Relaxed structures from a DFT study of Ir(C2H4)(CO)3 adsorbed on Al/Ir-terminated IrAl(110)

They can include metastable forms and reference structures, such as a clean host or a free molecule. Learned potentials proposed many of the starting structures, and made any amorphous part.

A slab (Al32C5H4Ir33O3), relaxed in rev-vdW-DF2 with the first 32 atoms held:
77
Lattice="10.4141 0 0 -3.4714 9.8185 0 0 0 25" pbc="T T F"
Ir 0.868 1.227 6
Al 3.471 1.227 6
Ir 6.075 1.227 6
Al 8.678 1.227 6
Al 0 3.682 6
Ir 2.603 3.682 6
Al 5.207 3.682 6
Ir 7.81 3.682 6
Ir -0.868 6.136 6
Al 1.736 6.136 6
Ir 4.339 6.136 6
Al 6.943 6.136 6
Al -1.736 8.591 6
Ir 0.868 8.591 6
Al 3.471 8.591 6
Ir 6.075 8.591 6
Al 0 0 8.126
Ir 2.603 0 8.126
Al 5.207 0 8.126
Ir 7.81 0 8.126
Ir -0.868 2.455 8.126
Al 1.736 2.455 8.126
Ir 4.339 2.455 8.126
Al 6.943 2.455 8.126
Al -1.736 4.909 8.126
Ir 0.868 4.909 8.126
Al 3.471 4.909 8.126
Ir 6.075 4.909 8.126
Ir -2.603 7.364 8.126
Al 0 7.364 8.126
Ir 2.603 7.364 8.126
Al 5.207 7.364 8.126
Al 3.475 1.24 10.235
Ir 6.119 1.188 10.232
Ir 0.825 1.264 10.236
Ir 2.59 3.691 10.19
Ir 7.845 3.663 10.231
Ir 4.331 6.143 10.191
Ir -0.905 6.16 10.201
Ir 0.868 8.588 10.192
Ir 6.041 8.616 10.248
Al 8.682 1.233 10.278
Al 0.001 3.707 10.302
Al 5.196 3.678 10.262
Al 1.722 6.138 10.252
Al 6.931 6.136 10.287
Al -1.734 8.589 10.299
Al 3.459 8.573 10.296
Ir 2.663 0.059 12.252
Ir 4.309 2.45 12.264
Ir 6.025 4.898 12.269
Ir 0.889 4.965 12.282
Ir 2.567 7.318 12.285
Al -3.33 9.757 12.348
Al 6.832 2.511 12.438
Al -1.737 4.957 12.45
Al 5.174 7.323 12.438
Ir 7.805 7.321 12.409
Ir 7.761 0.027 12.505
Al 1.744 2.515 12.466
Ir 9.45 2.512 12.49
Al -0.019 7.391 12.527
Al 1.696 9.802 12.473
Al 3.462 4.885 12.595
C 7.433 0.095 14.386
C 9.232 2.645 14.448
Ir 9.689 0.519 14.495
C 7.492 7.538 14.584
H 7.433 6.498 14.943
H 5.351 7.814 14.933
H -1.978 7.965 14.951
C 6.313 8.312 15.172
O 6.88 0.06 15.42
O 8.98 3.307 15.391
C 0.804 0.817 15.521
O 1.746 0.986 16.166
H 6.384 8.313 16.275

A slab (Al32C5H4Ir33O3), relaxed in rev-vdW-DF2 with the first 32 atoms held:
77
Lattice="10.4141 0 0 -3.4714 9.8185 0 0 0 25" pbc="T T F"
Ir 0.868 1.227 6
Al 3.471 1.227 6
Ir 6.075 1.227 6
Al 8.678 1.227 6
Al 0 3.682 6
Ir 2.603 3.682 6
Al 5.207 3.682 6
Ir 7.81 3.682 6
Ir -0.868 6.136 6
Al 1.736 6.136 6
Ir 4.339 6.136 6
Al 6.943 6.136 6
Al -1.736 8.591 6
Ir 0.868 8.591 6
Al 3.471 8.591 6
Ir 6.075 8.591 6
Al 0 0 8.126
Ir 2.603 0 8.126
Al 5.207 0 8.126
Ir 7.81 0 8.126
Ir -0.868 2.455 8.126
Al 1.736 2.455 8.126
Ir 4.339 2.455 8.126
Al 6.943 2.455 8.126
Al -1.736 4.909 8.126
Ir 0.868 4.909 8.126
Al 3.471 4.909 8.126
Ir 6.075 4.909 8.126
Ir -2.603 7.364 8.126
Al 0 7.364 8.126
Ir 2.603 7.364 8.126
Al 5.207 7.364 8.126
Ir 0.932 1.182 10.243
Ir 6.078 1.232 10.204
Al 8.702 1.239 10.247
Al -0.001 3.655 10.249
Ir 2.605 3.682 10.197
Al 5.21 3.708 10.247
Ir 7.811 3.683 10.191
Ir -0.875 6.127 10.198
Al 6.918 6.127 10.25
Ir 4.275 6.182 10.243
Ir 0.868 8.591 10.247
Ir 6.074 8.592 10.197
Al 3.495 1.234 10.292
Al 1.714 6.129 10.287
Al -1.736 8.568 10.287
Al 3.469 8.616 10.292
Ir 7.871 0.057 12.258
Ir -0.852 2.444 12.265
Ir 4.373 2.531 12.258
Ir 0.842 4.835 12.257
Ir 6.059 4.92 12.266
Ir 7.749 7.315 12.258
Al -0.09 7.236 12.407
Ir 2.606 0.006 12.455
Al 5.297 0.127 12.469
Al 1.744 2.449 12.507
Al 6.982 2.51 12.538
Al 3.466 4.918 12.511
Al 8.642 4.857 12.547
Ir 2.608 7.368 12.456
Al 5.199 7.369 12.507
Al -3.462 9.816 12.511
Ir 0.814 8.517 14.394
C 2.624 0.071 14.466
C 2.663 7.408 14.467
H 6.538 0.291 15.174
H 5.032 1.354 15.175
C -0.16 7.138 15.302
C 5.467 0.372 15.379
O 2.109 0.599 15.39
O 3.332 7.1 15.391
O -0.709 6.358 15.95
C 1.407 9.356 16.357
H 2.022 8.623 16.88
H 0.51 9.69 16.881

A slab (Al32C5H4Ir33O3), relaxed in rev-vdW-DF2 with the first 32 atoms held:
77
Lattice="10.4141 0 0 -3.4714 9.8185 0 0 0 25" pbc="T T F"
Ir 0.868 1.227 6
Al 3.471 1.227 6
Ir 6.075 1.227 6
Al 8.678 1.227 6
Al 0 3.682 6
Ir 2.603 3.682 6
Al 5.207 3.682 6
Ir 7.81 3.682 6
Ir -0.868 6.136 6
Al 1.736 6.136 6
Ir 4.339 6.136 6
Al 6.943 6.136 6
Al -1.736 8.591 6
Ir 0.868 8.591 6
Al 3.471 8.591 6
Ir 6.075 8.591 6
Al 0 0 8.126
Ir 2.603 0 8.126
Al 5.207 0 8.126
Ir 7.81 0 8.126
Ir -0.868 2.455 8.126
Al 1.736 2.455 8.126
Ir 4.339 2.455 8.126
Al 6.943 2.455 8.126
Al -1.736 4.909 8.126
Ir 0.868 4.909 8.126
Al 3.471 4.909 8.126
Ir 6.075 4.909 8.126
Ir -2.603 7.364 8.126
Al 0 7.364 8.126
Ir 2.603 7.364 8.126
Al 5.207 7.364 8.126
Ir 6.104 1.201 10.231
Ir 0.833 1.25 10.248
Ir 2.595 3.687 10.191
Ir 7.862 3.653 10.232
Ir -0.865 6.137 10.193
Ir 4.326 6.146 10.19
Al 6.932 6.129 10.236
Ir 0.833 8.618 10.201
Ir 6.026 8.619 10.236
Al 3.468 1.238 10.288
Al 8.674 1.222 10.278
Al 0.013 3.7 10.296
Al 5.207 3.693 10.262
Al 1.73 6.148 10.252
Al -1.733 8.59 10.298
Al 3.447 8.582 10.302
Ir 4.334 2.505 12.269
Ir 6.07 4.939 12.264
Ir 0.899 4.958 12.285
Ir 2.558 7.325 12.281
Ir 7.775 7.287 12.252
Al -3.366 9.706 12.347
Ir 2.643 0.019 12.408
Al 1.764 2.498 12.438
Al 6.854 2.541 12.439
Al 1.691 9.804 12.45
Ir 7.725 0.072 12.489
Ir 9.505 2.492 12.505
Al -1.733 4.952 12.474
Al 5.153 7.336 12.466
Al -0.032 7.372 12.527
Al 3.492 4.926 12.595
C 7.527 0.238 14.447
C 9.335 2.777 14.386
Ir 9.683 0.508 14.495
C 2.334 0.24 14.584
H 3.295 0.643 14.944
H 1.361 2.165 14.938
H -1.223 9.025 14.95
C 1.211 1.092 15.174
O 6.819 0.261 15.39
O 9.186 3.31 15.421
C 6.435 8.784 15.519
O 6.584 7.837 16.163
H 1.232 1.022 16.276

A slab (Al32C5H4Ir33O3), relaxed in rev-vdW-DF2 with the first 32 atoms held:
77
Lattice="10.4141 0 0 -3.4714 9.8185 0 0 0 25" pbc="T T F"
Ir 0.868 1.227 6
Al 3.471 1.227 6
Ir 6.075 1.227 6
Al 8.678 1.227 6
Al 0 3.682 6
Ir 2.603 3.682 6
Al 5.207 3.682 6
Ir 7.81 3.682 6
Ir -0.868 6.136 6
Al 1.736 6.136 6
Ir 4.339 6.136 6
Al 6.943 6.136 6
Al -1.736 8.591 6
Ir 0.868 8.591 6
Al 3.471 8.591 6
Ir 6.075 8.591 6
Al 0 0 8.126
Ir 2.603 0 8.126
Al 5.207 0 8.126
Ir 7.81 0 8.126
Ir -0.868 2.455 8.126
Al 1.736 2.455 8.126
Ir 4.339 2.455 8.126
Al 6.943 2.455 8.126
Al -1.736 4.909 8.126
Ir 0.868 4.909 8.126
Al 3.471 4.909 8.126
Ir 6.075 4.909 8.126
Ir -2.603 7.364 8.126
Al 0 7.364 8.126
Ir 2.603 7.364 8.126
Al 5.207 7.364 8.126
Ir 0.832 1.247 10.22
Al 3.486 1.245 10.249
Ir 6.085 1.22 10.191
Ir 7.846 3.645 10.235
Ir 2.549 3.728 10.242
Al 5.204 3.678 10.238
Ir -0.822 6.106 10.247
Ir 4.335 6.14 10.198
Ir 0.874 8.584 10.191
Ir 6.104 8.562 10.213
Al 8.674 1.197 10.292
Al -0.006 3.675 10.279
Al 6.944 6.147 10.299
Al 1.746 6.156 10.307
Al -1.727 8.592 10.272
Al 3.479 8.587 10.252
Ir 2.653 0.048 12.233
Ir 4.365 2.48 12.263
Ir 6.01 4.879 12.261
Al 8.533 4.985 12.319
Ir 2.63 7.412 12.293
Ir 4.306 9.763 12.278
Al 1.837 2.425 12.442
Ir -2.556 7.459 12.381
Al 6.94 9.782 12.446
Ir -0.767 2.376 12.451
Al 6.934 2.405 12.455
Al 3.492 4.936 12.475
Al 0.024 7.424 12.464
Al 5.208 0.036 12.588
Ir 0.837 4.915 12.564
Al 5.242 7.351 12.565
C -0.468 2.223 14.417
C 1.172 4.995 14.411
C -1.513 7.293 14.364
H -0.408 7.508 14.423
Ir -1.3 4.154 14.5
H -1.917 8.204 14.834
O -0.074 1.553 15.309
C -1.747 6.096 15.282
C 7.64 3.606 15.459
O 1.548 5.125 15.507
H 7.615 6.118 15.599
O 6.717 3.272 16.068
H -1.13 6.203 16.193

A slab (Al32C5H4Ir33O3), relaxed in rev-vdW-DF2 with the first 32 atoms held:
77
Lattice="10.4141 0 0 -3.4714 9.8185 0 0 0 25" pbc="T T F"
Ir 0.868 1.227 6
Al 3.471 1.227 6
Ir 6.075 1.227 6
Al 8.678 1.227 6
Al 0 3.682 6
Ir 2.603 3.682 6
Al 5.207 3.682 6
Ir 7.81 3.682 6
Ir -0.868 6.136 6
Al 1.736 6.136 6
Ir 4.339 6.136 6
Al 6.943 6.136 6
Al -1.736 8.591 6
Ir 0.868 8.591 6
Al 3.471 8.591 6
Ir 6.075 8.591 6
Al 0 0 8.126
Ir 2.603 0 8.126
Al 5.207 0 8.126
Ir 7.81 0 8.126
Ir -0.868 2.455 8.126
Al 1.736 2.455 8.126
Ir 4.339 2.455 8.126
Al 6.943 2.455 8.126
Al -1.736 4.909 8.126
Ir 0.868 4.909 8.126
Al 3.471 4.909 8.126
Ir 6.075 4.909 8.126
Ir -2.603 7.364 8.126
Al 0 7.364 8.126
Ir 2.603 7.364 8.126
Al 5.207 7.364 8.126
Ir 0.836 1.243 10.22
Al 3.465 1.228 10.247
Ir 6.107 1.195 10.224
Ir 2.601 3.687 10.191
Ir 7.844 3.669 10.214
Ir -0.866 6.141 10.188
Ir 4.332 6.146 10.195
Ir 0.874 8.591 10.194
Ir 6.033 8.624 10.249
Al 8.676 1.221 10.285
Al 0.011 3.71 10.273
Al 5.207 3.686 10.267
Al 1.733 6.141 10.254
Al 6.947 6.131 10.257
Al -1.741 8.591 10.271
Al 3.463 8.582 10.314
Ir 2.633 0.012 12.258
Ir 4.305 2.441 12.26
Ir 6.088 4.924 12.263
Ir 0.87 4.962 12.269
Ir 2.568 7.32 12.29
Ir 7.8 7.32 12.266
Ir -0.87 2.515 12.351
Al 6.847 2.502 12.383
Ir 7.769 0.024 12.518
Al 1.742 2.473 12.481
Al 3.483 4.889 12.535
Al 5.181 7.34 12.475
Al -0.038 7.369 12.538
Al -3.387 9.779 12.502
Al 1.704 9.796 12.49
Al -1.756 4.973 12.874
C 8.999 2.955 14.2
C 7.549 0.118 14.488
Ir 9.512 1.073 14.705
O 8.687 4.068 14.686
C 6.872 9.253 15.277
O 3.358 9.666 15.385
O 7.356 8.385 15.865
H 0.041 3.045 16.367
C -0.13 1.978 16.521
C 8.97 1.509 16.787
H 8.134 2.21 16.798
H 0.73 1.426 16.904
H 8.813 0.59 17.352
